Relaxed structures from a DFT study of these cases:
- methoxo(methyl)bis(methylcyclopentadienyl)hafnium adsorbed on a full inhibitor layer of butanethiol (bound by BuSH → C4H9S* + ½ H2; 5.7 per nm²) on bare Ru(0001)
- the reaction Hf(MeCp)2Me(OMe) → Hf(MeCp)2(OMe)* + Me* (Hf(MeCp)2Me(OMe) = methoxo(methyl)bis(methylcyclopentadienyl)hafnium) at a full inhibitor layer of butanethiol (bound by BuSH → C4H9S* + ½ H2; 5.7 per nm²) on bare Ru(0001)
- the reaction Hf(MeCp)2Me(OMe) → C14H19HfO* + H* (by C-H scission; Hf(MeCp)2Me(OMe) = methoxo(methyl)bis(methylcyclopentadienyl)hafnium) at a full inhibitor layer of butanethiol (bound by BuSH → C4H9S* + ½ H2; 5.7 per nm²) on bare Ru(0001)
- the reaction [C4H9S]* + Hf(MeCp)2Me(OMe) → Me* + [C4H9S]Hf(MeCp)2(OMe) (Hf(MeCp)2Me(OMe) = methoxo(methyl)bis(methylcyclopentadienyl)hafnium) at a full inhibitor layer of butanethiol (bound by BuSH → C4H9S* + ½ H2; 5.7 per nm²) on bare Ru(0001)
- methoxo(methyl)bis(methylcyclopentadienyl)hafnium adsorbed on a full inhibitor layer of butanethiol (bound by BuSH → C4H9S* + ½ H2; 5.7 per nm²), less one molecule per cell, on bare Ru(0001)
- the reaction Hf(MeCp)2Me(OMe) → C14H19HfO* + H* (by C-H scission; Hf(MeCp)2Me(OMe) = methoxo(methyl)bis(methylcyclopentadienyl)hafnium) at a full inhibitor layer of butanethiol (bound by BuSH → C4H9S* + ½ H2; 5.7 per nm²), less one molecule per cell, on bare Ru(0001)
- the reaction Hf(MeCp)2Me(OMe) → Hf(MeCp)2(OMe)* + Me* (Hf(MeCp)2Me(OMe) = methoxo(methyl)bis(methylcyclopentadienyl)hafnium) at a full inhibitor layer of butanethiol (bound by BuSH → C4H9S* + ½ H2; 5.7 per nm²), less one molecule per cell, on bare Ru(0001)
- the reaction [C4H9S]* + Hf(MeCp)2Me(OMe) → Me* + [C4H9S]Hf(MeCp)2(OMe) (Hf(MeCp)2Me(OMe) = methoxo(methyl)bis(methylcyclopentadienyl)hafnium) at a full inhibitor layer of butanethiol (bound by BuSH → C4H9S* + ½ H2; 5.7 per nm²), less one molecule per cell, on bare Ru(0001)

They can include metastable forms and reference structures, such as a clean host or a free molecule. Learned potentials proposed many of the starting structures, and made any amorphous part.

A slab (C46H92HfORu100S8), relaxed in r2SCAN+rVV10 with the first 50 atoms held:
248
Lattice="13.485 0 0 -6.7425 11.6784 0 0 0 32.5" pbc="T T F"
Ru 0 1.557 6
Ru 2.697 1.557 6
Ru 5.394 1.557 6
Ru 8.091 1.557 6
Ru 10.788 1.557 6
Ru -1.349 3.893 6
Ru 1.348 3.893 6
Ru 4.045 3.893 6
Ru 6.742 3.893 6
Ru 9.439 3.893 6
Ru -2.697 6.229 6
Ru 0 6.229 6
Ru 2.697 6.229 6
Ru 5.394 6.229 6
Ru 8.091 6.229 6
Ru -4.046 8.564 6
Ru -1.349 8.564 6
Ru 1.348 8.564 6
Ru 4.045 8.564 6
Ru 6.742 8.564 6
Ru -5.394 10.9 6
Ru -2.697 10.9 6
Ru 0 10.9 6
Ru 2.697 10.9 6
Ru 5.394 10.9 6
Ru 1.348 0.779 8.126
Ru 4.045 0.779 8.126
Ru 6.742 0.779 8.126
Ru 9.439 0.779 8.126
Ru 12.136 0.779 8.126
Ru 0 3.114 8.126
Ru 2.697 3.114 8.126
Ru 5.394 3.114 8.126
Ru 8.091 3.114 8.126
Ru 10.788 3.114 8.126
Ru -1.349 5.45 8.126
Ru 1.348 5.45 8.126
Ru 4.045 5.45 8.126
Ru 6.742 5.45 8.126
Ru 9.439 5.45 8.126
Ru -2.697 7.786 8.126
Ru 0 7.786 8.126
Ru 2.697 7.786 8.126
Ru 5.394 7.786 8.126
Ru 8.091 7.786 8.126
Ru -4.046 10.121 8.126
Ru -1.349 10.121 8.126
Ru 1.348 10.121 8.126
Ru 4.045 10.121 8.126
Ru 6.742 10.121 8.126
Ru 8.092 1.549 10.213
Ru 10.788 1.555 10.234
Ru 6.731 3.893 10.247
Ru 9.447 3.886 10.245
Ru -2.693 6.23 10.239
Ru -0.007 6.216 10.232
Ru 5.398 6.237 10.223
Ru 8.083 6.236 10.241
Ru -4.044 8.571 10.234
Ru -1.339 8.554 10.229
Ru 4.052 8.565 10.229
Ru 6.737 8.569 10.248
Ru 0.01 10.904 10.243
Ru 2.693 10.903 10.227
Ru 5.398 10.904 10.247
Ru 2.684 1.548 10.281
Ru 0.021 1.551 10.273
Ru 5.387 1.551 10.259
Ru -1.356 3.889 10.261
Ru 1.357 3.877 10.255
Ru 4.039 3.889 10.258
Ru 2.69 6.233 10.261
Ru 1.356 8.557 10.252
Ru -5.38 10.921 10.286
Ru -2.701 10.905 10.275
Ru 6.764 0.784 12.302
Ru 9.419 0.767 12.279
Ru 12.107 0.777 12.304
Ru 5.404 3.114 12.318
Ru 8.078 3.137 12.283
Ru 10.775 3.105 12.32
Ru -0.004 3.159 12.321
Ru -1.349 5.44 12.33
Ru 4.051 5.441 12.295
Ru 9.456 5.443 12.296
Ru 1.345 5.463 12.304
Ru 6.773 5.457 12.31
Ru -2.68 7.771 12.282
Ru 0.006 7.805 12.294
Ru 2.707 7.77 12.32
Ru 5.427 7.769 12.31
Ru 8.079 7.793 12.307
Ru -4.033 10.133 12.335
Ru -1.337 10.108 12.289
Ru 1.336 10.104 12.32
Ru 4.046 10.122 12.294
Ru 6.748 10.139 12.288
Ru 4.096 0.748 12.384
Ru 2.704 3.165 12.376
Ru 1.266 0.736 12.476
H 2.651 1.535 13.318
S -4.013 8.444 14.001
S 4.161 8.611 14.018
S 10.665 1.433 14.084
S 8.034 4.618 14.076
S 0.175 9.178 14.146
S 5.56 1.234 14.204
S 3.772 4.211 14.218
S -0.178 4.618 14.16
C 0.575 0.347 14.607
H 6.727 11.092 14.599
H -0.126 1.175 14.714
H 1.894 7.889 15.169
H 8.908 0.38 15.336
H 6.493 7.523 15.343
H -1.913 3.599 15.433
H -3.768 6.6 15.419
C 0.926 8.227 15.544
H -0.051 11.235 15.493
C 9.94 0.617 15.602
H 2.938 6.012 15.604
C -3.854 7.665 15.642
C 5.884 0.243 15.742
C 1.528 0.314 15.719
C -0.917 3.938 15.724
C 7.277 4.329 15.732
H 1.903 4.587 15.693
C 2.941 4.925 15.715
H 6.33 4.869 15.708
H 0.293 7.346 15.677
C 4.84 8.803 15.722
H 5.421 9.727 15.695
H 3.758 11.363 15.703
H 7.053 3.263 15.75
H -1.77 11.346 15.905
H -0.313 3.059 15.974
H 5.107 6.7 16.023
H 1.954 2.451 16.138
C 5.702 7.616 16.097
H -1.768 7.678 16.131
H -5.047 9.828 16.124
H 8.685 7.838 16.16
H -2.522 9.245 16.246
C 2.141 1.414 16.37
C -2.682 8.185 16.449
H 3.987 8.948 16.391
C -4.725 10.829 16.362
H -1.592 5.766 16.621
H 1.687 9.912 16.641
H 9.444 2.386 16.694
H 12.516 0.191 16.841
H 7.234 1.521 16.819
C 10.048 1.484 16.835
H 9.135 4.296 16.828
H 8.332 5.838 16.82
C 1.056 9.031 16.817
C 6.226 1.112 16.943
H 3.884 3.389 16.864
C 8.149 4.767 16.889
C -0.967 4.91 16.887
H 11.082 1.811 16.96
H 5.556 1.974 16.986
C 3.674 4.457 16.96
H 4.651 4.945 17.016
H 0.037 5.297 17.101
H 0.074 9.404 17.119
C 3.096 0.931 17.3
C -3.717 11.194 17.279
C 6.297 7.75 17.497
H 7.057 6.981 17.631
H 2.631 7.807 17.598
H 6.819 8.709 17.568
H -3.101 10.514 17.832
H 3.758 1.528 17.905
H 10.946 3.867 17.915
C -2.964 7.95 17.928
C 1.654 8.175 17.927
H 5.691 10.424 17.851
C 5.94 11.486 17.851
H 8.536 0.513 18.012
C 9.595 0.745 18.089
C -1.521 4.205 18.128
H -3.231 6.897 18.066
H 1.037 7.278 18.053
H 3.369 11.461 18.126
H 1.93 4.21 18.176
C 7.482 4.448 18.223
C 2.899 4.714 18.246
H 6.457 4.829 18.201
H -3.862 8.514 18.203
C 6.141 0.33 18.258
H -0.928 3.302 18.297
H 7.391 3.364 18.327
H 2.695 5.783 18.341
H 0.149 11.215 18.266
H -1.562 11.5 18.292
H 11.983 0.296 18.529
H 4.73 6.68 18.532
Hf 1.199 0.326 18.617
C 5.276 7.621 18.618
H -0.924 7.728 18.594
H 4.542 8.428 18.597
H -1.534 9.367 18.741
C -1.808 8.314 18.843
O 0.954 2.206 19.112
H 2.418 9.787 19.164
H -2.275 5.848 19.336
C 1.796 8.894 19.261
C 9.86 1.518 19.375
H 9.343 2.48 19.371
C 8.209 5.032 19.425
C -1.538 5.052 19.392
H 8.235 6.125 19.379
C 6.278 1.178 19.516
H 10.926 1.728 19.502
H 5.536 1.98 19.533
H 3.638 3.127 19.519
C 3.643 4.219 19.48
H 4.685 4.55 19.479
H 9.243 4.685 19.472
H 7.758 8.905 19.521
H 7.261 1.641 19.594
H -0.568 5.518 19.579
H 5.751 7.638 19.602
H 0.823 9.211 19.644
H -2.043 8.127 19.893
H -3.349 10.093 19.896
H 4.974 10.083 19.888
H 0.894 4.049 20.007
H 2.257 8.248 20.013
C -5.562 9.856 20.004
C -4.307 10.48 20.198
H 9.519 0.96 20.25
C 0.779 2.991 20.253
H -1.787 4.445 20.264
H 6.133 0.567 20.411
H 3.186 4.58 20.403
H 7.72 4.75 20.36
C 6.924 10.661 20.616
H -0.221 2.857 20.683
C 5.477 10.356 20.814
C 2.221 0.019 20.877
H 1.517 2.75 21.026
C 0.832 0.115 21.14
H 2.98 0.737 21.154
H 4.961 11.221 21.232
H 5.354 9.523 21.511
H 0.335 0.915 21.664

A slab (C46H92HfORu100S8), relaxed in r2SCAN+rVV10 with the first 50 atoms held:
248
Lattice="13.485 0 0 -6.7425 11.6784 0 0 0 32.5" pbc="T T F"
Ru 0 1.557 6
Ru 2.697 1.557 6
Ru 5.394 1.557 6
Ru 8.091 1.557 6
Ru 10.788 1.557 6
Ru -1.349 3.893 6
Ru 1.348 3.893 6
Ru 4.045 3.893 6
Ru 6.742 3.893 6
Ru 9.439 3.893 6
Ru -2.697 6.229 6
Ru 0 6.229 6
Ru 2.697 6.229 6
Ru 5.394 6.229 6
Ru 8.091 6.229 6
Ru -4.046 8.564 6
Ru -1.349 8.564 6
Ru 1.348 8.564 6
Ru 4.045 8.564 6
Ru 6.742 8.564 6
Ru -5.394 10.9 6
Ru -2.697 10.9 6
Ru 0 10.9 6
Ru 2.697 10.9 6
Ru 5.394 10.9 6
Ru 1.348 0.779 8.126
Ru 4.045 0.779 8.126
Ru 6.742 0.779 8.126
Ru 9.439 0.779 8.126
Ru 12.136 0.779 8.126
Ru 0 3.114 8.126
Ru 2.697 3.114 8.126
Ru 5.394 3.114 8.126
Ru 8.091 3.114 8.126
Ru 10.788 3.114 8.126
Ru -1.349 5.45 8.126
Ru 1.348 5.45 8.126
Ru 4.045 5.45 8.126
Ru 6.742 5.45 8.126
Ru 9.439 5.45 8.126
Ru -2.697 7.786 8.126
Ru 0 7.786 8.126
Ru 2.697 7.786 8.126
Ru 5.394 7.786 8.126
Ru 8.091 7.786 8.126
Ru -4.046 10.121 8.126
Ru -1.349 10.121 8.126
Ru 1.348 10.121 8.126
Ru 4.045 10.121 8.126
Ru 6.742 10.121 8.126
Ru 8.094 1.546 10.223
Ru 5.39 1.551 10.248
Ru 10.791 1.553 10.227
Ru -1.354 3.895 10.243
Ru 6.727 3.896 10.249
Ru 9.449 3.894 10.237
Ru -2.693 6.237 10.238
Ru -0.005 6.218 10.227
Ru 5.4 6.24 10.231
Ru 8.082 6.235 10.241
Ru -4.044 8.572 10.231
Ru -1.345 8.554 10.237
Ru 1.356 8.557 10.25
Ru 4.052 8.564 10.227
Ru 0.005 10.905 10.242
Ru 2.696 10.902 10.233
Ru 5.403 10.899 10.241
Ru 0.028 1.541 10.267
Ru 2.679 1.546 10.294
Ru 1.366 3.881 10.251
Ru 4.039 3.886 10.259
Ru 2.694 6.234 10.256
Ru 6.736 8.566 10.251
Ru -5.378 10.922 10.299
Ru -2.707 10.904 10.285
Ru 6.764 0.782 12.299
Ru 9.403 0.753 12.297
Ru 12.127 0.76 12.297
Ru 0.002 3.142 12.305
Ru 5.395 3.115 12.321
Ru 8.078 3.129 12.278
Ru 10.787 3.128 12.292
Ru -1.321 5.441 12.302
Ru 4.05 5.433 12.295
Ru 6.782 5.449 12.315
Ru 9.452 5.445 12.301
Ru 1.332 5.486 12.304
Ru -2.686 7.765 12.308
Ru 0.006 7.808 12.296
Ru 2.697 7.768 12.321
Ru 5.427 7.772 12.327
Ru 8.081 7.794 12.309
Ru -1.334 10.093 12.3
Ru 1.339 10.111 12.316
Ru 4.048 10.113 12.298
Ru 6.728 10.137 12.289
Ru 4.084 0.77 12.383
Ru 2.692 3.149 12.352
Ru -4.042 10.115 12.379
Ru 1.271 0.788 12.532
H 2.722 0.034 13.372
S 10.727 1.548 13.96
S -4.042 8.414 14.039
S 4.096 8.594 14.014
S 5.532 1.336 14.142
S -0.088 4.631 14.13
S 8.088 4.609 14.072
S 0.076 9.258 14.116
S 3.725 4.205 14.215
C 0.591 0.72 14.748
H 6.615 11.57 14.727
H 0.052 1.667 14.794
H -1.956 3.931 15.437
H -1.851 5.688 15.386
H 1.507 7.862 15.397
H 3.01 6.128 15.488
H 2.865 11.061 15.455
H -0.208 11.351 15.513
C -1.274 4.776 15.556
H 9.233 6.643 15.561
H -0.183 7.386 15.585
H 6.288 7.877 15.645
C 0.501 8.236 15.608
C 5.766 0.414 15.726
C 10.696 1.195 15.745
H 6.524 3.977 15.728
C 3.001 5.054 15.691
C -4.206 7.721 15.727
H 1.96 4.737 15.774
C 7.369 4.669 15.765
C 4.489 8.982 15.775
H 4.925 9.986 15.755
C 1.505 0.585 15.885
H 6.978 5.684 15.873
H -1.923 11.579 15.905
H 8.618 0.722 15.96
H 11.68 0.776 15.951
C 9.587 0.244 16.13
H 8.306 8.054 16.096
H 2.181 2.668 16.211
H 10.625 2.155 16.26
H 3.537 9.02 16.308
H 4.98 6.996 16.408
C 5.457 7.978 16.353
H -5.306 10.104 16.371
C 2.249 1.631 16.499
H -2.203 7.51 16.481
H -2.81 9.156 16.505
C -4.896 11.079 16.586
H 7.114 1.777 16.713
C -3.094 8.115 16.679
H 8.676 3.295 16.792
H 9.252 4.949 16.778
H 4.839 5.076 16.794
H 0.941 9.972 16.759
C 6.144 1.307 16.897
C 8.349 4.337 16.875
C 3.825 4.682 16.91
C -0.561 4.777 16.89
C 0.433 9.017 16.904
H 5.431 2.128 16.977
H 3.939 3.596 16.953
H 0.094 3.904 16.97
H 0.095 5.651 16.956
H -0.605 9.26 17.146
H -0.629 2.114 17.347
C 3.14 1.08 17.443
C -3.862 11.364 17.518
H 6.409 9.4 17.637
C 2.998 11.49 17.585
C 5.969 8.4 17.727
H 3.997 11.066 17.725
H 2.131 8.054 17.783
H 2.307 10.674 17.792
H 12.246 0.561 17.883
H -2.212 5.653 17.942
H 3.85 1.626 18.038
H -2.201 3.905 17.965
C -1.554 4.785 18.045
H 6.787 7.73 18.016
C 1.085 8.243 18.049
H 2.978 6.239 18.118
H 0.62 7.255 18.118
C -3.564 7.929 18.118
H -3.326 10.645 18.115
C 6.186 0.492 18.197
C -0.686 1.442 18.203
C 7.689 4.588 18.229
C 3.231 5.18 18.219
H 7.301 5.614 18.235
H -3.964 6.917 18.24
H -1.386 11.461 18.19
H 0.345 11.556 18.202
H 6.809 3.943 18.316
H -4.41 8.601 18.281
H 8.551 1.41 18.412
H 2.293 4.652 18.415
H 10.282 1.701 18.493
C 9.514 0.936 18.582
H 4.161 9.175 18.667
C 4.911 8.399 18.825
Hf 1.302 0.861 18.927
H 4.391 7.444 18.858
H 12.219 1.924 18.993
H -1.63 7.536 19.015
H -2.127 9.219 19.104
H 5.167 5.44 19.155
C -2.492 8.189 19.162
H 7.696 9.453 19.311
C 8.597 4.394 19.437
C -0.872 4.795 19.404
C 4.202 4.98 19.374
H 9.438 5.089 19.417
C 1.03 8.913 19.418
H 1.601 9.842 19.446
C 6.122 1.311 19.481
H 6.911 2.063 19.534
H 9.011 3.385 19.474
H -0.226 3.922 19.504
H 4.377 3.916 19.545
H -0.244 5.682 19.53
H 9.53 0.573 19.615
H 5.168 1.835 19.578
O 1.839 2.58 19.676
H 0.006 9.15 19.708
H 5.359 8.564 19.806
H 5.5 10.87 19.918
C -5.83 10.311 19.958
H -1.6 4.785 20.221
H -2.869 8.025 20.174
H 1.448 8.253 20.182
H 3.835 5.413 20.306
C 6.498 11.049 20.288
H 6.229 0.664 20.357
H 8.047 4.564 20.365
H 1.815 4.388 20.639
H -3.711 10.55 20.624
C -4.736 10.889 20.65
C 1.931 3.322 20.855
C 0.111 0.394 21.199
H -0.965 2.275 21.216
H 2.909 3.182 21.329
C 1.502 0.283 21.42
H 1.158 3.043 21.578
C 12.648 1.371 21.819
H 11.66 0.922 21.935
H 2.09 0.925 22.059
H -0.492 1.681 22.806

A slab (C32H72Ru100S8), relaxed in r2SCAN+rVV10 with the first 50 atoms held:
212
Lattice="13.485 0 0 -6.7425 11.6784 0 0 0 27.5" pbc="T T F"
Ru 0 1.557 6
Ru 2.697 1.557 6
Ru 5.394 1.557 6
Ru 8.091 1.557 6
Ru 10.788 1.557 6
Ru -1.349 3.893 6
Ru 1.348 3.893 6
Ru 4.045 3.893 6
Ru 6.742 3.893 6
Ru 9.439 3.893 6
Ru -2.697 6.229 6
Ru 0 6.229 6
Ru 2.697 6.229 6
Ru 5.394 6.229 6
Ru 8.091 6.229 6
Ru -4.046 8.564 6
Ru -1.349 8.564 6
Ru 1.348 8.564 6
Ru 4.045 8.564 6
Ru 6.742 8.564 6
Ru -5.394 10.9 6
Ru -2.697 10.9 6
Ru 0 10.9 6
Ru 2.697 10.9 6
Ru 5.394 10.9 6
Ru 1.348 0.779 8.126
Ru 4.045 0.779 8.126
Ru 6.742 0.779 8.126
Ru 9.439 0.779 8.126
Ru 12.136 0.779 8.126
Ru 0 3.114 8.126
Ru 2.697 3.114 8.126
Ru 5.394 3.114 8.126
Ru 8.091 3.114 8.126
Ru 10.788 3.114 8.126
Ru -1.349 5.45 8.126
Ru 1.348 5.45 8.126
Ru 4.045 5.45 8.126
Ru 6.742 5.45 8.126
Ru 9.439 5.45 8.126
Ru -2.697 7.786 8.126
Ru 0 7.786 8.126
Ru 2.697 7.786 8.126
Ru 5.394 7.786 8.126
Ru 8.091 7.786 8.126
Ru -4.046 10.121 8.126
Ru -1.349 10.121 8.126
Ru 1.348 10.121 8.126
Ru 4.045 10.121 8.126
Ru 6.742 10.121 8.126
Ru 8.087 1.546 10.224
Ru 5.386 1.552 10.239
Ru 10.791 1.552 10.228
Ru 6.733 3.899 10.244
Ru -2.702 6.241 10.239
Ru 5.394 6.241 10.243
Ru 8.092 6.23 10.243
Ru -4.045 8.571 10.229
Ru 4.042 8.564 10.247
Ru -2.709 10.907 10.243
Ru 0.007 10.895 10.247
Ru 2.702 10.894 10.234
Ru 5.398 10.904 10.249
Ru 0.01 1.549 10.254
Ru 2.683 1.558 10.258
Ru -1.356 3.891 10.256
Ru 1.354 3.891 10.256
Ru 4.044 3.892 10.259
Ru 9.447 3.895 10.253
Ru -0.004 6.226 10.257
Ru 2.697 6.228 10.266
Ru -1.357 8.562 10.255
Ru 1.359 8.558 10.256
Ru 6.741 8.57 10.254
Ru -5.389 10.903 10.263
Ru 12.179 0.733 12.341
Ru 1.349 0.773 12.313
Ru 4.012 0.765 12.332
Ru 6.764 0.783 12.307
Ru 9.418 0.754 12.289
Ru 0 3.132 12.329
Ru 5.406 3.121 12.311
Ru 8.075 3.147 12.293
Ru 10.786 3.087 12.318
Ru -1.357 5.433 12.32
Ru 9.415 5.43 12.318
Ru 1.353 5.465 12.3
Ru 4.049 5.45 12.336
Ru 6.746 5.469 12.281
Ru -2.673 7.761 12.322
Ru 0.003 7.779 12.289
Ru 5.416 7.785 12.292
Ru 8.06 7.783 12.323
Ru -1.318 10.1 12.306
Ru 1.319 10.11 12.326
Ru 4.06 10.071 12.34
Ru 6.738 10.144 12.295
Ru -4.052 10.162 12.346
Ru 2.678 3.141 12.355
Ru 2.745 7.795 12.36
S 10.751 1.412 14.015
S 5.408 1.487 14.015
S -4.108 8.593 14.022
S 8.592 4.362 14.238
S -0.355 4.517 14.192
S 3.465 4.373 14.308
S 3.443 8.941 14.323
S -0.033 9.912 14.272
H 0.381 7.478 14.52
H 5.714 8.016 14.653
H 6.931 6.049 14.927
C -0.12 8.263 15.117
H -1.181 8.008 15.182
H 11.077 3.927 15.325
H 2.601 6.386 15.338
C 4.886 8.312 15.316
H 6.472 4.403 15.404
C 7.304 5.111 15.352
H 1.531 5.009 15.61
C 2.572 5.331 15.622
H -5.385 9.796 15.583
H 3.362 11.449 15.576
H -1.696 11.528 15.647
C 10.401 0.812 15.725
C 5.386 0.883 15.748
H 8.487 1.776 15.711
C -1.375 4.026 15.66
C -4.813 8.874 15.706
H 5.504 10.32 15.673
H 4.543 7.415 15.841
H 7.98 8.045 15.87
H -0.997 3.046 15.966
H 6.426 0.868 16.081
H 3.528 1.862 16.186
H 11.348 0.845 16.27
C 5.346 9.412 16.266
C 9.318 1.621 16.41
H -1.605 6.021 16.403
H 1.559 8.708 16.366
C 0.541 8.325 16.485
H 8.842 5.98 16.572
H -3.023 9.701 16.555
C 4.493 1.679 16.672
H 9.705 2.614 16.653
C 7.972 5.322 16.701
H 6.325 9.138 16.669
C -1.234 5.054 16.763
C -3.804 8.983 16.826
H 4.936 2.66 16.869
H 4.288 5.313 16.919
H 0.635 7.298 16.851
H 8.367 4.362 17.048
C 3.221 5.07 16.972
H -0.174 5.2 16.992
H -3.305 8.017 16.971
H 3.372 9.6 17.126
H -0.382 10.159 17.136
H 3.161 4.002 17.198
H 8.269 0.025 17.393
H 6.661 6.865 17.428
C -0.216 9.147 17.519
C 4.415 9.667 17.452
C 8.81 0.936 17.676
H -1.208 8.709 17.664
H -2.996 11.663 17.733
H 10.445 4.602 17.842
C 7.048 5.897 17.765
H 4.554 10.692 17.806
H 7.091 2.247 17.909
H 6.176 5.244 17.876
H 2.642 6.932 17.887
C 4.287 0.905 17.971
C -1.968 4.669 18.044
H -4.901 10.426 17.981
H 1.505 5.633 18.145
C 2.575 5.862 18.106
C -4.498 9.416 18.12
H 9.656 0.605 18.288
H 4.66 7.669 18.27
H 8.12 8.769 18.291
H 5.26 0.59 18.367
H -1.651 3.669 18.362
C 7.919 1.853 18.505
C 4.676 8.707 18.605
H 2.562 2.024 18.664
H 1.493 9.682 18.744
H -1.957 6.688 18.824
H 8.49 2.708 18.876
C 0.513 9.209 18.854
C 3.534 1.688 19.035
H 8.658 6.641 19.014
H 5.661 8.893 19.043
C 7.745 6.048 19.11
C -1.71 5.676 19.157
H -2.714 10.011 19.213
H 4.098 2.573 19.335
H 0.677 8.205 19.257
C -3.594 9.379 19.345
H 7.495 1.334 19.367
H -0.656 5.678 19.447
H 3.932 8.809 19.398
H 8.031 5.072 19.511
C 3.194 5.57 19.467
H 4.276 5.726 19.454
H -3.242 8.365 19.544
H -0.051 9.779 19.596
H 3.013 4.536 19.766
H 7.103 6.536 19.847
H 3.361 1.082 19.927
H -2.303 5.463 20.049
H 2.777 6.22 20.24
H -4.124 9.724 20.235
